Relaxed structures: Fm-3m TaC(100) on P-3m1 Ta2C(01-11)

7 cells of TaC(100) on 4 of Ta2C(01-11), with [011] along [2-1-10]; the film is strained by +1.9% and −1.5% in the plane and +0.2% along its normal. The learned potential PET-MAD placed the film on the substrate, for up to three pairs of terminations. DFT then relaxed up to 6 Å on each side of the interface, with the rest of the substrate held and the rest of the film rigid, and the same atoms of each slab alone.

The interface (62 C and 82 Ta atoms), relaxed in r2SCAN+rVV10:
144
Lattice="3.1026 0 0 0 22.4768 0 0 0 36" pbc="T T F"
C 0.001 5.227 6.519
C 1.552 10.846 6.519
C 0.001 16.465 6.519
C 1.552 22.085 6.519
Ta 0.002 1.061 6.561
Ta 1.554 6.681 6.561
Ta 0.002 12.3 6.561
Ta 1.554 17.919 6.561
Ta 1.551 3.74 6.82
Ta 3.102 9.359 6.82
Ta 1.551 14.979 6.82
Ta 3.102 20.598 6.82
Ta 0 5.383 8.822
Ta 1.551 11.002 8.822
Ta 0 16.622 8.822
Ta 1.551 22.241 8.822
C 1.551 3.861 8.94
C 0 9.48 8.94
C 1.551 15.099 8.94
C 0 20.718 8.94
Ta 3.101 2.329 9.118
Ta 1.55 7.948 9.118
Ta 3.101 13.568 9.118
Ta 1.55 19.187 9.118
Ta 1.551 4.098 11.124
Ta 0 9.717 11.124
Ta 1.551 15.336 11.124
Ta 0 20.955 11.124
C 0 2.57 11.311
C 1.551 8.189 11.311
C 0 13.808 11.311
C 1.551 19.427 11.311
Ta 1.551 1.042 11.499
Ta 0 6.661 11.499
Ta 1.551 12.28 11.499
Ta 0 17.899 11.499
Ta 3.076 14.039 13.431
Ta 1.648 8.435 13.51
Ta 1.567 19.615 13.511
Ta 3.008 2.77 13.576
C 1.512 12.508 13.582
C 0.142 6.934 13.71
C 0.035 18.09 13.679
C 1.412 1.249 13.75
Ta 3.047 10.993 13.78
Ta 1.614 16.573 13.796
Ta 1.745 5.428 13.893
Ta 2.912 22.213 13.913
Ta 1.448 12.759 15.689
Ta 0.159 18.095 15.888
Ta 0.345 7.211 15.964
C 2.946 11.358 15.98
C 1.703 16.643 15.997
Ta 1.157 1.308 16.09
C 1.943 5.702 16.109
Ta 1.352 9.904 16.14
Ta 0.155 15.173 16.054
C 2.7 22.257 16.119
Ta 0.448 4.193 16.228
Ta 1.123 20.746 16.233
C 1.687 14.07 17.35
C 0.768 7.516 18.297
Ta 2.489 12.221 18.335
C 0.867 1.265 18.362
C 0.714 4.378 18.416
Ta 2.202 5.951 18.369
C 0.984 10.695 18.388
Ta 2.069 15.942 18.445
C 0.604 17.448 18.39
C 0.843 20.615 18.411
Ta 2.49 22.223 18.4
Ta 2.326 2.801 18.514
Ta 2.254 18.985 18.48
Ta 2.517 9.111 18.551
C 2.385 12.467 20.518
Ta 0.82 1.226 20.628
Ta 0.746 4.454 20.624
C 2.339 6.005 20.618
Ta 0.825 7.563 20.623
Ta 0.878 10.875 20.63
Ta 0.793 14.055 20.64
C 2.283 15.693 20.578
C 2.3 18.944 20.637
Ta 0.794 20.57 20.607
C 2.357 22.137 20.638
C 2.341 2.84 20.654
C 2.391 9.222 20.665
Ta 0.685 17.315 20.661
Ta 2.356 2.832 22.842
C 0.799 7.642 22.849
Ta 2.372 9.252 22.819
C 0.81 10.851 22.85
Ta 2.354 12.448 22.775
C 0.789 14.078 22.795
Ta 2.33 15.713 22.779
Ta 2.316 18.892 22.84
C 0.782 20.513 22.849
C 0.791 1.237 22.856
C 0.792 4.44 22.859
Ta 2.329 6.044 22.853
C 0.771 17.307 22.863
Ta 2.336 22.126 22.871
Ta 0.791 1.235 25.064
C 2.343 2.84 25.064
Ta 0.791 4.446 25.064
C 2.343 6.051 25.064
Ta 0.791 7.657 25.064
C 2.343 9.262 25.064
Ta 0.791 10.868 25.064
C 2.343 12.473 25.064
Ta 0.791 14.079 25.064
C 2.343 15.684 25.064
Ta 0.791 17.29 25.064
C 2.343 18.895 25.064
Ta 0.791 20.501 25.064
C 2.343 22.106 25.064
Ta 2.343 2.839 27.235
Ta 2.343 6.05 27.235
Ta 2.343 9.261 27.235
Ta 2.343 12.472 27.235
Ta 2.343 15.683 27.235
Ta 2.343 18.894 27.235
Ta 2.343 22.105 27.235
C 0.792 1.235 27.313
C 0.792 4.446 27.313
C 0.792 7.657 27.313
C 0.792 10.868 27.313
C 0.792 14.079 27.313
C 0.792 17.29 27.313
C 0.792 20.501 27.313
Ta 0.796 1.237 29.37
Ta 0.796 4.448 29.37
Ta 0.796 7.659 29.37
Ta 0.796 10.87 29.37
Ta 0.796 14.081 29.37
Ta 0.796 17.292 29.37
Ta 0.796 20.503 29.37
C 2.347 2.841 29.589
C 2.347 6.052 29.589
C 2.347 9.263 29.589
C 2.347 12.474 29.589
C 2.347 15.685 29.589
C 2.347 18.896 29.589
C 2.347 22.107 29.589

The strained slab of Fm-3m TaC(100) alone (42 C and 42 Ta atoms), relaxed in r2SCAN+rVV10:
84
Lattice="3.1026 0 0 0 22.4768 0 0 0 25.6" pbc="T T F"
C 0.844 1.24 7.169
C 0.844 4.451 7.169
C 0.844 7.662 7.169
C 0.844 10.873 7.169
C 0.844 14.084 7.169
C 0.844 17.295 7.169
C 0.844 20.506 7.169
Ta 2.395 2.845 7.371
Ta 2.395 6.056 7.371
Ta 2.395 9.267 7.371
Ta 2.395 12.478 7.371
Ta 2.395 15.689 7.371
Ta 2.395 18.9 7.371
Ta 2.395 22.111 7.371
C 2.395 2.846 9.438
C 2.395 6.057 9.438
C 2.395 9.268 9.437
C 2.395 12.478 9.437
C 2.395 15.689 9.437
C 2.395 18.9 9.437
C 2.395 22.111 9.438
Ta 0.843 1.24 9.502
Ta 0.844 4.451 9.502
Ta 0.844 7.662 9.502
Ta 0.843 10.873 9.502
Ta 0.844 14.084 9.502
Ta 0.844 17.295 9.502
Ta 0.843 20.506 9.502
Ta 2.394 2.85 11.65
Ta 2.394 6.061 11.65
Ta 2.394 9.272 11.649
Ta 2.394 12.483 11.649
Ta 2.394 15.694 11.649
Ta 2.394 18.904 11.65
Ta 2.394 22.115 11.65
C 0.843 1.244 11.708
C 0.843 4.455 11.708
C 0.843 7.666 11.708
C 0.843 10.877 11.708
C 0.843 14.088 11.708
C 0.843 17.299 11.708
C 0.843 20.51 11.708
Ta 0.844 1.24 13.909
C 2.395 2.846 13.909
Ta 0.844 4.451 13.909
C 2.395 6.057 13.909
Ta 0.844 7.662 13.909
C 2.395 9.268 13.909
Ta 0.844 10.873 13.909
C 2.395 12.479 13.909
Ta 0.844 14.084 13.909
C 2.395 15.69 13.909
Ta 0.844 17.295 13.909
C 2.395 18.901 13.909
Ta 0.844 20.506 13.909
C 2.395 22.112 13.909
Ta 2.396 2.845 16.08
Ta 2.396 6.056 16.08
Ta 2.396 9.267 16.08
Ta 2.396 12.478 16.08
Ta 2.396 15.689 16.08
Ta 2.396 18.9 16.08
Ta 2.396 22.111 16.08
C 0.845 1.24 16.157
C 0.845 4.451 16.157
C 0.845 7.662 16.157
C 0.845 10.873 16.157
C 0.845 14.084 16.157
C 0.845 17.295 16.157
C 0.845 20.506 16.157
Ta 0.848 1.243 18.215
Ta 0.848 4.454 18.215
Ta 0.848 7.665 18.215
Ta 0.848 10.876 18.215
Ta 0.848 14.087 18.215
Ta 0.848 17.298 18.215
Ta 0.848 20.509 18.215
C 2.399 2.847 18.434
C 2.399 6.058 18.434
C 2.399 9.269 18.434
C 2.399 12.48 18.434
C 2.399 15.691 18.434
C 2.399 18.902 18.434
C 2.399 22.113 18.434
